Relaxed point defects in Ba3AlAs3 (Cmce)

Each is one defect in a periodic cell, named by the atoms that it adds and removes. Nearby atoms may have rearranged, and its site needn't be the most stable one. Unless it was free, the lattice is the bulk crystal's, which may come from another functional.

As in place of one Ba atom (Al8As25Ba23, charge +1), relaxed in r2SCAN+rVV10:
56
Lattice="9.9214 -3.4381 0 0 -13.7524 0 0 -6.8762 -13.3008" pbc="T T T"
Al 8.322 -20.584 -13.296
Al 8.174 -13.721 -13.105
As 0.067 -15.806 -12.053
As 3.185 -11.758 -12.061
As 0.086 -9.025 -11.982
As 3.058 -18.637 -11.775
As 6.784 -21.873 -11.726
Ba 3.442 -15.149 -11.713
Ba 6.384 -18.481 -11.576
As 6.759 -15.031 -11.635
Ba 3.428 -8.208 -11.569
Ba 6.418 -11.483 -11.43
Ba 9.876 -22.984 -11.241
Ba 9.857 -16.088 -11.2
Ba 9.854 -19.48 -8.695
Ba 9.82 -12.594 -8.625
Ba 3.438 -18.477 -8.455
As 3.032 -15.028 -8.31
Ba 6.364 -14.99 -8.328
Ba 3.45 -11.608 -8.306
As 3.031 -8.241 -8.293
Ba 6.378 -8.065 -8.343
As 6.783 -18.413 -8.215
As 6.746 -11.548 -8.186
As 9.868 -8.901 -7.955
As 0.005 -12.322 -7.889
Al 1.611 -6.874 -6.721
Al 8.269 -17.161 -6.623
Al 1.608 -13.774 -6.638
Al 8.243 -10.244 -6.639
As 9.888 -18.593 -5.355
As 9.888 -11.657 -5.365
As 3.103 -5.578 -5.236
As 3.121 -12.518 -5.071
As 6.794 -8.928 -5.07
Ba 3.514 -15.986 -5.028
As 6.841 -15.843 -5.049
Ba 6.475 -12.411 -4.885
Ba 3.456 -8.957 -4.897
Ba 6.317 -5.543 -4.864
Ba 0.065 -4.611 -4.648
Ba 0.053 -11.413 -4.542
Ba 0.214 -7.827 -1.996
Ba 9.912 -4.64 -2.049
Ba 6.51 -15.765 -1.755
Ba 3.577 -12.514 -1.739
Ba 6.358 -8.955 -1.746
As 6.929 -12.346 -1.566
As 3.09 -9.271 -1.633
As 3.247 -2.509 -1.603
As 9.606 -8.081 -1.358
As 6.605 -5.386 -1.408
As 9.838 -15.285 -1.227
As 4.093 -4.976 -1.165
Al 1.6 -10.459 -0.053
Al 1.53 -3.601 -0.139

As in place of one Ba atom (Al8As25Ba23, charge -1), relaxed in r2SCAN+rVV10:
56
Lattice="9.9214 -3.4381 0 0 -13.7524 0 0 -6.8762 -13.3008" pbc="T T T"
Al 1.604 -17.389 -13.293
Al 8.284 -13.77 -13.189
As 0.013 -15.9 -12.018
As 0.118 -9.039 -12.002
As 6.701 -21.931 -11.757
Ba 3.421 -14.964 -11.813
As 3.038 -18.681 -11.723
As 6.757 -15.061 -11.676
Ba 6.377 -18.48 -11.609
As 3.057 -11.657 -11.565
Ba 6.333 -11.61 -11.624
Ba 3.348 -8.305 -11.517
Ba 9.859 -16.105 -11.186
Ba 9.791 -9.282 -11.22
Ba 9.903 -19.438 -8.684
Ba 9.914 -12.604 -8.671
Ba 3.457 -18.443 -8.454
Ba 6.407 -14.977 -8.392
Ba 6.416 -8.066 -8.358
As 3.08 -15.032 -8.291
Ba 3.5 -11.597 -8.329
As 6.81 -18.407 -8.233
As 6.848 -11.527 -8.246
As 3.101 -8.118 -8.134
As 0.036 -12.301 -7.868
As 0.007 -5.401 -7.881
Al 8.299 -17.135 -6.637
Al 1.649 -13.748 -6.633
Al 8.285 -10.235 -6.632
Al 1.568 -6.86 -6.628
As 0.001 -15.117 -5.345
As 9.903 -11.665 -5.319
As 3.187 -5.471 -5.162
As 6.89 -15.768 -5.106
As 3.161 -12.467 -5.075
As 6.841 -8.918 -5.073
Ba 3.602 -15.887 -5.024
Ba 6.499 -12.408 -4.887
Ba 3.514 -8.981 -4.843
Ba 6.433 -5.474 -4.766
Ba 0.078 -11.449 -4.492
Ba 0.087 -4.568 -4.484
As 3.746 -4.75 -2.701
Ba 0.176 -7.981 -1.939
Ba 9.919 -4.707 -1.944
Ba 6.407 -16.035 -1.793
As 3.042 -2.48 -1.781
Ba 3.557 -12.608 -1.717
Ba 6.415 -8.938 -1.725
As 6.884 -12.432 -1.593
As 3.09 -9.365 -1.622
As 6.861 -5.583 -1.488
As 9.826 -15.315 -1.206
As 9.781 -8.352 -1.203
Al 1.758 -3.824 -0.115
Al 8.243 -13.799 -0.013

As in place of one Ba atom (Al8As25Ba23, charge -3), loosely relaxed in r2SCAN+rVV10:
56
Lattice="9.9214 -3.4381 0 0 -13.7524 0 0 -6.8762 -13.3008" pbc="T T T"
Al 8.419 -13.796 -13.154
As 0.01 -15.788 -12.057
Ba 3.511 -14.895 -12.022
As 3.057 -18.565 -11.764
As 9.773 -12.299 -11.805
As 6.714 -21.853 -11.719
As 6.857 -15.136 -11.741
Ba 3.199 -8.343 -11.653
Ba 6.385 -18.482 -11.587
As 3.2 -11.59 -11.564
Ba 6.454 -11.586 -11.577
Ba 0.162 -12.499 -11.296
Ba 9.822 -22.943 -11.211
Ba 9.861 -19.387 -8.721
Ba 9.804 -12.612 -8.612
Ba 3.415 -18.409 -8.478
Ba 6.358 -15.018 -8.421
Ba 3.438 -11.556 -8.354
Ba 6.3 -8.086 -8.398
As 3.04 -15.007 -8.28
As 2.973 -8.155 -8.256
As 6.732 -18.459 -8.165
As 6.715 -11.584 -8.174
As 9.843 -15.799 -7.899
As 9.75 -8.812 -7.943
Al 8.183 -10.237 -6.651
Al 1.522 -6.781 -6.749
Al 8.205 -17.177 -6.571
Al 1.594 -13.725 -6.636
As 9.839 -11.623 -5.362
As 9.879 -18.513 -5.285
As 2.948 -5.427 -5.301
As 6.762 -15.8 -5.086
As 3.075 -12.415 -5.088
As 6.726 -8.917 -5.092
Ba 3.443 -15.922 -4.946
Ba 6.395 -12.403 -4.898
Ba 3.411 -8.782 -4.841
Ba 6.168 -5.524 -4.693
Ba 9.865 -7.985 -4.585
Ba 0.014 -11.433 -4.469
Ba 0.1 -7.873 -1.986
Ba 0.175 -1.374 -1.811
Ba 6.49 -15.936 -1.735
Ba 3.567 -12.558 -1.729
As 2.929 -9.347 -1.722
Ba 6.359 -8.896 -1.738
As 6.887 -12.381 -1.6
As 4.569 -6.206 -1.646
As 3.272 -2.112 -1.624
As 6.963 -5.46 -1.474
As 0.172 -4.763 -1.276
As 9.785 -15.334 -1.188
Al 2.818 -4.393 -0.718
Al 8.263 -13.738 -0.001
Al 1.555 -10.469 -0.026

As in place of one Ba atom (Al8As25Ba23, charge -2, atomic moments summing to 0.4 μB), loosely relaxed in r2SCAN+rVV10:
56
Lattice="9.9214 -3.4381 0 0 -13.7524 0 0 -6.8762 -13.3008" pbc="T T T"
Al 8.409 -13.783 -13.149
As 0.029 -15.792 -12.062
Ba 3.507 -15.01 -11.863
As 3.062 -18.581 -11.772
As 9.788 -12.294 -11.828
As 6.723 -21.86 -11.733
As 6.875 -15.137 -11.735
As 3.211 -11.632 -11.683
Ba 3.223 -8.316 -11.661
Ba 6.395 -18.495 -11.58
Ba 6.474 -11.581 -11.538
Ba 0.154 -12.523 -11.313
Ba 9.832 -22.935 -11.221
Ba 9.839 -19.401 -8.725
Ba 9.793 -12.61 -8.625
Ba 3.403 -18.447 -8.47
Ba 6.369 -15.023 -8.41
Ba 3.432 -11.575 -8.382
Ba 6.307 -8.095 -8.402
As 3.032 -15.021 -8.297
As 2.975 -8.184 -8.271
As 6.724 -18.464 -8.164
As 6.707 -11.57 -8.169
As 9.851 -15.801 -7.926
As 9.789 -8.834 -7.934
Al 1.59 -13.729 -6.653
Al 1.541 -6.82 -6.722
Al 8.217 -17.171 -6.595
Al 8.19 -10.235 -6.645
As 9.834 -11.644 -5.367
As 9.876 -18.519 -5.301
As 2.996 -5.498 -5.246
As 6.77 -15.812 -5.086
As 3.083 -12.422 -5.119
As 6.733 -8.907 -5.079
Ba 3.449 -15.927 -4.965
Ba 6.411 -12.411 -4.898
Ba 3.402 -8.911 -4.901
Ba 6.207 -5.522 -4.778
Ba 9.89 -7.996 -4.607
Ba 0.009 -11.444 -4.496
Ba 0.138 -7.864 -2.004
Ba 3.577 -12.522 -1.755
Ba 0.134 -1.333 -1.833
Ba 6.467 -15.903 -1.727
As 2.984 -9.301 -1.696
Ba 6.345 -8.903 -1.719
As 3.234 -2.039 -1.656
As 6.905 -12.359 -1.595
As 6.89 -5.462 -1.487
As 0.123 -4.728 -1.305
As 9.799 -15.305 -1.213
As 4.525 -6.076 -1.206
Al 2.651 -4.243 -0.759
Al 8.281 -13.727 -0.01
Al 1.571 -10.46 -0.044

As in place of one Al atom (Al7As25Ba24, charge +1, atomic moments summing to 0.5 μB), relaxed in r2SCAN+rVV10:
56
Lattice="9.9214 -3.4381 0 0 -13.7524 0 0 -6.8762 -13.3008" pbc="T T T"
Al 1.725 -17.192 -13.299
Al 8.315 -13.74 -13.294
As 0.025 -15.846 -12.013
As 0.031 -8.901 -12.046
As 6.75 -21.946 -11.69
As 3.115 -18.509 -11.729
As 6.853 -15.041 -11.713
As 3.114 -11.629 -11.739
Ba 3.547 -15.002 -11.563
Ba 6.436 -11.616 -11.57
Ba 3.42 -8.17 -11.556
Ba 6.44 -18.426 -11.535
Ba 0 -19.478 -11.23
Ba 0.031 -12.625 -11.239
Ba 9.909 -19.484 -8.651
Ba 9.901 -12.602 -8.706
Ba 3.468 -18.462 -8.359
Ba 6.427 -15.008 -8.361
Ba 3.472 -11.59 -8.388
Ba 6.409 -8.133 -8.322
As 6.802 -18.464 -8.232
As 3.085 -15.04 -8.248
As 6.806 -11.576 -8.238
As 3.087 -8.179 -8.226
As 9.916 -15.782 -7.913
As 0.005 -5.467 -7.91
Al 8.273 -17.183 -6.651
Al 1.633 -13.757 -6.652
Al 8.288 -10.303 -6.653
Al 1.634 -6.888 -6.643
As 9.907 -18.596 -5.388
As 9.907 -11.724 -5.387
As 6.812 -15.892 -5.066
As 3.097 -12.481 -5.062
As 6.825 -9.02 -5.064
As 3.108 -5.61 -5.067
Ba 6.429 -12.478 -4.985
Ba 3.477 -15.94 -4.943
Ba 3.492 -9.057 -4.923
Ba 6.442 -5.599 -4.92
Ba 9.918 -14.9 -4.648
Ba 0.012 -4.585 -4.589
Ba 0.046 -8.014 -2.063
Ba 0.014 -1.141 -2.07
Ba 6.434 -15.944 -1.754
Ba 3.493 -12.512 -1.757
Ba 6.471 -8.97 -1.742
Ba 3.496 -5.606 -1.736
As 6.78 -12.392 -1.603
As 3.134 -9.019 -1.567
As 6.842 -5.556 -1.562
As 3.115 -2.152 -1.585
As 0.03 -11.67 -1.281
As 0.001 -4.854 -1.257
As 8.218 -13.748 0.001
Al 1.648 -3.457 -0.013

Ba in place of one As atom (Al8As23Ba25, charge +1, atomic moments summing to 0.6 μB), loosely relaxed in r2SCAN+rVV10:
56
Lattice="9.9214 -3.4381 0 0 -13.7524 0 0 -6.8762 -13.3008" pbc="T T T"
Al 8.259 -20.561 -13.291
Al 8.323 -13.721 -13.203
As 9.905 -19.225 -11.994
As 0.096 -8.954 -11.97
As 6.786 -21.884 -11.755
As 3.066 -18.514 -11.803
As 3.114 -11.668 -11.753
As 6.827 -15.035 -11.678
Ba 3.464 -15.016 -11.597
Ba 3.455 -8.171 -11.57
Ba 6.382 -18.427 -11.548
Ba 6.385 -11.574 -11.483
Ba 9.87 -22.94 -11.341
Ba 0.014 -12.604 -11.257
Ba 9.749 -19.443 -8.686
Ba 9.819 -12.635 -8.692
Ba 3.147 -18.36 -8.641
Ba 6.468 -8.272 -8.553
Ba 6.337 -15.019 -8.359
Ba 3.425 -11.605 -8.386
As 3.002 -15.075 -8.248
As 6.732 -11.642 -8.161
As 3.043 -8.254 -8.249
As 6.622 -18.48 -8.107
As 9.783 -8.926 -8.029
As 9.865 -15.824 -7.918
Al 1.603 -13.765 -6.662
Al 8.191 -10.295 -6.653
Al 1.511 -6.88 -6.724
Al 8.212 -17.171 -6.641
Ba 4.674 -6.485 -6.161
As 0.025 -15.162 -5.368
As 9.818 -11.684 -5.358
As 3.078 -12.535 -5.054
As 6.755 -8.88 -5.092
As 6.822 -15.818 -5.049
Ba 3.524 -15.871 -4.919
Ba 6.406 -12.42 -4.868
Ba 3.239 -9.287 -4.833
Ba 0.035 -4.664 -4.689
Ba 9.868 -14.896 -4.603
Ba 7.036 -5.355 -4.343
Ba 9.872 -11.406 -1.988
Ba 0.115 -1.111 -1.946
Ba 6.397 -8.917 -1.752
Ba 6.426 -15.817 -1.685
Ba 3.495 -12.465 -1.706
Ba 3.601 -5.596 -1.729
As 3.063 -8.98 -1.566
As 3.136 -2.169 -1.573
As 6.788 -12.355 -1.533
As 9.872 -15.088 -1.297
As 9.897 -8.194 -1.332
As 6.873 -5.412 -1.282
Al 1.593 -10.29 -0.021
Al 1.671 -3.485 -0.013

Ba in place of one As atom (Al8As23Ba25, charge +3), loosely relaxed in r2SCAN+rVV10:
56
Lattice="9.9214 -3.4381 0 0 -13.7524 0 0 -6.8762 -13.3008" pbc="T T T"
Al 8.2 -13.695 -13.194
As 9.856 -19.171 -12.074
As 9.891 -12.33 -11.964
As 3.026 -18.438 -11.875
As 6.76 -21.881 -11.781
As 6.763 -15.054 -11.664
As 2.991 -11.576 -11.725
Ba 6.376 -18.455 -11.606
Ba 3.441 -14.964 -11.592
Ba 3.433 -8.125 -11.581
Ba 9.842 -22.886 -11.391
Ba 6.387 -11.545 -11.386
Ba 9.845 -16.024 -11.256
Ba 9.848 -19.473 -8.78
Ba 3.218 -18.352 -8.737
Ba 0.041 -9.225 -8.679
Ba 6.531 -8.248 -8.522
Ba 6.416 -15.131 -8.35
Ba 3.531 -11.584 -8.389
As 6.679 -18.639 -8.294
As 3.078 -15.014 -8.262
As 6.831 -11.728 -8.114
As 3.273 -8.091 -8.116
As 9.882 -8.977 -8.046
As 9.697 -15.915 -7.908
Al 1.577 -13.721 -6.766
Al 8.287 -10.333 -6.684
Al 1.663 -6.85 -6.723
Al 8.127 -17.489 -6.62
Ba 4.923 -5.906 -5.872
As 0.157 -15.238 -5.437
As 9.918 -11.708 -5.384
As 2.977 -12.399 -5.123
As 6.791 -8.925 -5.077
As 6.61 -16.512 -4.952
Ba 3.423 -15.649 -4.886
Ba 6.365 -12.351 -4.893
Ba 3.265 -9.189 -4.851
Ba 9.658 -15.006 -4.676
Ba 0.264 -4.79 -4.745
Ba 7.649 -5.964 -3.982
Ba 9.825 -11.357 -2.042
Ba 0.06 -14.729 -1.879
Ba 6.348 -15.87 -1.683
Ba 3.418 -12.415 -1.746
As 6.732 -12.417 -1.619
Ba 6.346 -9.062 -1.612
As 3.06 -8.862 -1.6
Ba 3.505 -5.504 -1.554
As 3.045 -2.127 -1.579
As 9.86 -14.999 -1.376
As 9.766 -8.051 -1.436
As 6.681 -5.384 -1.186
Al 1.565 -10.199 -0.084
Al 8.219 -13.685 -0.049
Al 1.532 -3.389 -0.009

Ba in place of one As atom (Al8As23Ba25, charge +5), relaxed in r2SCAN+rVV10:
56
Lattice="9.9214 -3.4381 0 0 -13.7524 0 0 -6.8762 -13.3008" pbc="T T T"
Al 8.238 -20.753 -13.273
As 0.129 -8.986 -12.236
As 9.874 -19.305 -12.016
As 6.667 -14.856 -11.951
As 3.137 -18.476 -11.861
Ba 3.545 -8.241 -11.761
As 6.821 -22.021 -11.739
Ba 6.431 -18.457 -11.667
Ba 3.277 -15.093 -11.416
As 3.017 -11.553 -11.427
Ba 0.076 -19.494 -11.261
Ba 6.743 -11.506 -11.336
Ba 9.774 -16.042 -11.247
Ba 0.131 -9.234 -8.906
Ba 9.837 -19.367 -8.707
Ba 3.438 -18.352 -8.629
Ba 6.393 -14.97 -8.486
Ba 6.452 -8.059 -8.453
As 6.74 -18.367 -8.319
Ba 3.602 -11.628 -8.308
As 3.042 -15.007 -8.195
As 7.029 -11.624 -8.18
As 3.164 -7.973 -8.137
As 9.886 -15.669 -7.947
As 0.004 -5.255 -7.821
Al 1.425 -6.919 -6.923
Al 8.235 -17.064 -6.743
Al 1.517 -13.683 -6.702
Al 8.301 -10.226 -6.617
As 9.81 -18.471 -5.421
As 6.717 -15.819 -5.198
As 6.592 -9.018 -5.217
As 0.15 -7.927 -5.169
Ba 6.393 -5.394 -5.093
Ba 3.473 -15.671 -5.019
As 3.006 -12.485 -5.044
Ba 6.378 -12.484 -4.951
Ba 3.363 -9.281 -4.997
Ba 9.795 -14.83 -4.63
Ba 9.297 -7.727 -4.475
Ba 2.328 -5.847 -3.172
Ba 0.333 -14.902 -2.121
As 7.262 -5.728 -2.074
Ba 6.555 -16.058 -1.857
Ba 9.718 -11.686 -1.944
Ba 3.472 -12.403 -1.762
Ba 6.419 -9.211 -1.842
As 3.245 -2.889 -1.84
As 3.067 -8.83 -1.659
As 6.711 -12.633 -1.595
As 0.03 -11.735 -1.287
As 9.892 -8.556 -1.248
Ba 4.572 -6.029 -0.545
Al 8.337 -6.877 -0.185
Al 1.733 -3.762 -0.076
Al 1.612 -10.287 -0.038

Ba in place of one As atom (Al8As23Ba25, charge -1), loosely relaxed in r2SCAN+rVV10:
56
Lattice="9.9214 -3.4381 0 0 -13.7524 0 0 -6.8762 -13.3008" pbc="T T T"
Al 8.262 -13.743 -13.252
As 9.88 -19.244 -12.015
As 0.037 -8.93 -12.008
As 6.747 -21.897 -11.739
As 3.029 -18.533 -11.747
As 6.748 -15.027 -11.695
As 3.052 -11.613 -11.658
Ba 3.417 -15.056 -11.557
Ba 3.436 -8.187 -11.57
Ba 6.37 -18.454 -11.542
Ba 6.389 -11.591 -11.536
Ba 9.834 -22.928 -11.305
Ba 9.869 -16.064 -11.291
Ba 9.86 -19.515 -8.679
Ba 9.903 -12.638 -8.707
Ba 3.343 -18.476 -8.508
Ba 6.381 -15.036 -8.368
Ba 3.492 -11.548 -8.372
Ba 6.416 -8.142 -8.351
As 3.073 -15.019 -8.277
As 6.766 -11.66 -8.233
As 3.137 -8.145 -8.184
As 6.71 -18.56 -8.122
As 9.824 -15.83 -7.966
As 9.81 -8.97 -8.017
Al 8.226 -17.228 -6.666
Al 1.603 -13.708 -6.749
Al 8.233 -10.364 -6.687
Al 1.528 -6.898 -6.67
As 0.099 -15.131 -5.392
As 9.818 -11.858 -5.447
As 6.718 -16.036 -5.057
As 3.059 -12.384 -5.109
As 6.81 -9.05 -5.079
Ba 3.482 -15.57 -4.905
Ba 6.427 -12.424 -4.883
Ba 3.37 -9.122 -4.896
Ba 3.957 -5.491 -4.877
Ba 7.139 -5.784 -4.683
Ba 0.111 -4.705 -4.66
Ba 9.822 -14.979 -4.62
Ba 0.013 -7.992 -2.087
Ba 0.041 -1.164 -1.993
Ba 6.415 -8.969 -1.766
Ba 6.405 -15.922 -1.734
Ba 3.477 -12.43 -1.722
As 6.774 -12.398 -1.566
As 3.073 -9.051 -1.563
As 3.1 -2.283 -1.65
Ba 3.579 -5.694 -1.451
As 6.848 -5.481 -1.471
As 9.851 -15.139 -1.298
As 9.865 -8.253 -1.299
Al 8.219 -13.716 -0.016
Al 1.57 -10.325 -0.015
Al 1.609 -3.49 -0.016

Ba in place of one As atom (Al8As23Ba25, charge +2, atomic moments summing to 0.3 μB), relaxed in r2SCAN+rVV10:
56
Lattice="9.9214 -3.4381 0 0 -13.7524 0 0 -6.8762 -13.3008" pbc="T T T"
Al 8.319 -13.706 -13.189
As 9.915 -19.213 -12.012
As 0.093 -8.933 -11.966
As 6.79 -21.869 -11.768
As 3.062 -18.505 -11.825
As 6.826 -15.028 -11.67
As 3.1 -11.647 -11.736
Ba 6.383 -18.428 -11.566
Ba 3.465 -15.002 -11.586
Ba 3.454 -8.166 -11.572
Ba 6.386 -11.565 -11.462
Ba 9.866 -22.922 -11.363
Ba 0.004 -12.6 -11.251
Ba 9.752 -19.458 -8.711
Ba 3.137 -18.337 -8.687
Ba 9.829 -12.625 -8.695
Ba 6.49 -8.283 -8.591
Ba 6.341 -15.028 -8.366
Ba 3.431 -11.599 -8.382
As 6.629 -18.489 -8.167
As 3.001 -15.067 -8.249
As 3.096 -8.23 -8.215
As 6.742 -11.649 -8.141
As 9.792 -8.946 -8.028
As 9.825 -15.827 -7.912
Al 8.183 -17.223 -6.659
Al 1.585 -13.756 -6.686
Al 1.537 -6.868 -6.718
Al 8.191 -10.295 -6.644
Ba 4.74 -6.437 -6.193
As 0.034 -15.18 -5.39
As 9.83 -11.683 -5.36
As 3.039 -12.524 -5.055
As 6.729 -8.883 -5.085
As 6.754 -15.951 -5.036
Ba 3.47 -15.857 -4.914
Ba 6.382 -12.438 -4.873
Ba 3.205 -9.302 -4.818
Ba 0.064 -4.688 -4.678
Ba 9.804 -14.923 -4.621
Ba 7.147 -5.432 -4.284
Ba 9.882 -11.397 -1.996
Ba 0.128 -1.081 -1.925
Ba 6.418 -15.818 -1.674
Ba 3.496 -12.469 -1.708
Ba 6.424 -8.966 -1.693
As 6.794 -12.359 -1.554
As 3.095 -8.959 -1.566
Ba 3.596 -5.573 -1.648
As 3.13 -2.172 -1.575
As 9.882 -15.062 -1.317
As 9.882 -8.174 -1.334
As 6.858 -5.405 -1.255
Al 8.268 -13.674 -0.006
Al 1.603 -10.272 -0.038
Al 1.651 -3.468 -0.003

Ba in place of one As atom (Al8As23Ba25, charge +4, atomic moments summing to 0.3 μB), relaxed in r2SCAN+rVV10:
56
Lattice="9.9214 -3.4381 0 0 -13.7524 0 0 -6.8762 -13.3008" pbc="T T T"
Al 8.243 -20.744 -13.277
As 0.113 -9.014 -12.195
As 9.88 -19.3 -12.018
As 6.649 -14.87 -11.96
As 3.125 -18.493 -11.853
As 6.812 -22.017 -11.754
Ba 6.421 -18.462 -11.672
Ba 3.517 -8.251 -11.705
Ba 3.27 -15.118 -11.406
As 3.022 -11.589 -11.449
Ba 0.073 -19.508 -11.268
Ba 6.733 -11.514 -11.337
Ba 9.772 -16.02 -11.233
Ba 0.123 -9.137 -8.791
Ba 9.844 -19.404 -8.695
Ba 3.444 -18.377 -8.585
Ba 6.388 -14.96 -8.482
Ba 6.451 -8.073 -8.459
As 6.76 -18.361 -8.332
Ba 3.566 -11.599 -8.32
As 3.038 -15.007 -8.202
As 6.962 -11.622 -8.178
As 3.151 -8 -8.188
As 9.888 -15.647 -7.939
As 9.898 -8.762 -7.887
Al 1.568 -6.779 -6.783
Al 8.238 -17.062 -6.739
Al 1.523 -13.679 -6.704
Al 8.302 -10.24 -6.639
As 9.815 -18.459 -5.416
As 6.717 -15.817 -5.197
As 6.616 -9.003 -5.217
As 0.13 -7.957 -5.201
Ba 6.328 -5.411 -5.114
Ba 3.463 -15.719 -5.031
As 3.012 -12.482 -5.046
Ba 6.383 -12.479 -4.958
Ba 3.372 -9.245 -5.028
Ba 9.805 -14.827 -4.624
Ba 9.366 -7.751 -4.558
Ba 2.368 -5.825 -3.183
Ba 0.323 -14.915 -2.106
As 7.24 -5.702 -2.064
Ba 9.745 -11.67 -1.955
Ba 6.542 -16.044 -1.855
Ba 6.443 -9.205 -1.868
Ba 3.48 -12.415 -1.761
As 3.241 -2.859 -1.817
As 3.081 -8.87 -1.667
As 6.729 -12.611 -1.6
As 0.023 -11.741 -1.289
As 9.878 -8.529 -1.267
Ba 4.559 -6.074 -0.553
Al 8.325 -6.877 -0.186
Al 1.73 -3.762 -0.074
Al 1.614 -10.3 -0.042

Al in place of one As atom (Al9As23Ba24, charge -2), relaxed in r2SCAN+rVV10:
56
Lattice="9.9214 -3.4381 0 0 -13.7524 0 0 -6.8762 -13.3008" pbc="T T T"
Al 8.277 -13.742 -13.297
As 9.918 -19.195 -12.095
As 0.011 -8.95 -12.014
As 6.792 -21.927 -11.777
As 3.118 -18.493 -11.785
As 6.809 -15.053 -11.727
As 3.106 -11.627 -11.731
Ba 6.423 -18.477 -11.555
Ba 3.479 -15.043 -11.562
Ba 6.443 -11.591 -11.519
Ba 3.48 -8.168 -11.518
Ba 0.001 -19.493 -11.36
Ba 9.919 -16.022 -11.246
Ba 9.909 -19.361 -8.776
Ba 0.006 -9.096 -8.676
Ba 3.376 -18.513 -8.389
Ba 6.421 -15.032 -8.371
Ba 3.5 -11.589 -8.357
Ba 6.533 -8.168 -8.372
As 6.768 -18.449 -8.217
As 3.111 -15.034 -8.231
As 6.767 -11.693 -8.194
As 3.184 -8.234 -8.189
Al 0.005 -5.361 -7.992
As 0.003 -12.333 -7.902
Al 8.303 -10.285 -6.667
Al 1.626 -6.851 -6.657
Al 8.28 -17.193 -6.643
Al 1.641 -13.761 -6.644
As 9.92 -18.576 -5.371
As 0.001 -8.332 -5.369
As 6.814 -15.912 -5.058
As 3.114 -12.498 -5.056
As 6.774 -9.103 -4.981
As 3.178 -5.654 -4.983
Ba 6.466 -5.673 -4.954
Ba 3.472 -15.981 -4.949
Ba 6.465 -12.458 -4.932
Ba 3.478 -9.039 -4.937
Ba 0.008 -4.618 -4.684
Ba 0.01 -11.483 -4.612
Ba 9.91 -11.414 -2.095
Ba 0.008 -1.145 -2.066
Ba 6.43 -15.9 -1.741
Ba 3.499 -12.469 -1.747
Ba 6.434 -9.028 -1.731
Ba 3.488 -5.607 -1.727
As 6.81 -12.42 -1.572
As 3.099 -8.988 -1.569
As 3.113 -2.123 -1.566
As 6.82 -5.54 -1.544
As 9.91 -15.121 -1.309
As 9.917 -8.227 -1.299
Al 8.27 -13.727 -0.03
Al 1.637 -10.295 -0.037
Al 1.651 -3.437 -0.006

Al in place of one Ba atom (Al9As24Ba23, charge +1), relaxed in r2SCAN+rVV10:
56
Lattice="9.9214 -3.4381 0 0 -13.7524 0 0 -6.8762 -13.3008" pbc="T T T"
Al 8.405 -20.552 -13.268
Al 1.509 -17.1 -13.268
Al 9.918 -23.109 -12.219
As 9.905 -18.866 -12.216
As 0.02 -8.526 -12.134
As 6.842 -14.913 -11.694
As 3.078 -11.44 -11.675
As 7.611 -22.136 -11.567
As 2.305 -18.701 -11.572
Ba 3.434 -14.873 -11.554
Ba 6.54 -18.319 -11.547
Ba 6.474 -11.508 -11.449
Ba 3.444 -8.089 -11.435
Ba 0.014 -12.452 -11.218
Ba 0.008 -16.384 -9.036
Ba -0.001 -8.997 -8.806
Ba 3.428 -18.55 -8.312
As 6.803 -18.556 -8.309
As 3.075 -15.137 -8.29
Ba 6.422 -15.016 -8.325
Ba 3.448 -11.594 -8.297
Ba 6.54 -8.244 -8.293
As 6.766 -11.668 -8.109
As 3.193 -8.224 -8.124
As 9.918 -15.749 -7.925
As 0.01 -5.656 -7.874
Al 8.311 -17.28 -6.779
Al 1.58 -13.865 -6.76
Al 1.644 -6.968 -6.563
Al 8.311 -10.418 -6.549
As 9.893 -18.759 -5.577
As 0.023 -8.432 -5.356
As 6.833 -16.001 -5.087
As 3.059 -12.591 -5.053
As 6.852 -9.115 -4.958
As 3.107 -5.667 -4.976
Ba 3.493 -15.949 -4.935
Ba 6.444 -5.628 -4.938
Ba 6.414 -12.549 -4.847
Ba 3.497 -9.118 -4.843
Ba 9.911 -14.997 -4.675
Ba 0.012 -4.626 -4.652
Ba 0.02 -14.899 -2.264
Ba 9.908 -11.278 -2.11
Ba 6.494 -15.888 -1.711
Ba 3.441 -12.444 -1.706
Ba 6.436 -8.958 -1.678
Ba 3.487 -5.526 -1.678
As 6.792 -5.48 -1.569
As 3.108 -9.035 -1.453
As 3.181 -2.036 -1.537
As 6.779 -12.465 -1.423
As 9.919 -15.202 -1.279
As 0.008 -4.616 -1.243
Al 8.266 -6.686 -0.015
Al 1.672 -3.254 -0.019
